Relaxed structures: SrCu2Sb2

In SrCu2Sb2, every Cu atom was replaced by Ni or Zn. Each began in the structure of SrCu2Sb2, and the atoms and the lattice relaxed within its symmetry.

SrCu2Sb2 (P-4m2), unstable to distortion according to a learned potential, relaxed in PBE (VASP):
{"group": "P-4m2", "cell": {"a": 3.86, "c": 8.428}, "sites": [["Cu", "2g", 0, 0.5, 0.1265], ["Sb", "2g", 0, 0.5, 0.8121], ["Sr", "1d", 0, 0, 0.5]]}

SrCu2Sb2 (P-4m2), unstable to distortion according to a learned potential, relaxed in LDA (SIESTA):
{"group": "P-4m2", "cell": {"a": 3.699, "c": 8.374}, "sites": [["Cu", "2g", 0, 0.5, 0.1125], ["Sb", "2g", 0, 0.5, 0.8063], ["Sr", "1d", 0, 0, 0.5]]}

SrNi2Sb2 (P-4m2), unstable to distortion according to a learned potential, relaxed in LDA (SIESTA):
{"group": "P-4m2", "cell": {"a": 3.329, "c": 9.05}, "sites": [["Ni", "2g", 0, 0.5, 0.0763], ["Sb", "2g", 0, 0.5, 0.8007], ["Sr", "1d", 0, 0, 0.5]]}

SrZn2Sb2 (P-4m2), unstable to distortion according to a learned potential, relaxed in PBE (VASP):
{"group": "P-4m2", "cell": {"a": 4.099, "c": 8.262}, "sites": [["Sb", "2g", 0, 0.5, 0.8066], ["Sr", "1d", 0, 0, 0.5], ["Zn", "2g", 0, 0.5, 0.1424]]}

SrZn2Sb2 (P-4m2), unstable to distortion according to a learned potential, relaxed in LDA (SIESTA):
{"group": "P-4m2", "cell": {"a": 3.97, "c": 8.025}, "sites": [["Sb", "2g", 0, 0.5, 0.8089], ["Sr", "1d", 0, 0, 0.5], ["Zn", "2g", 0, 0.5, 0.1499]]}
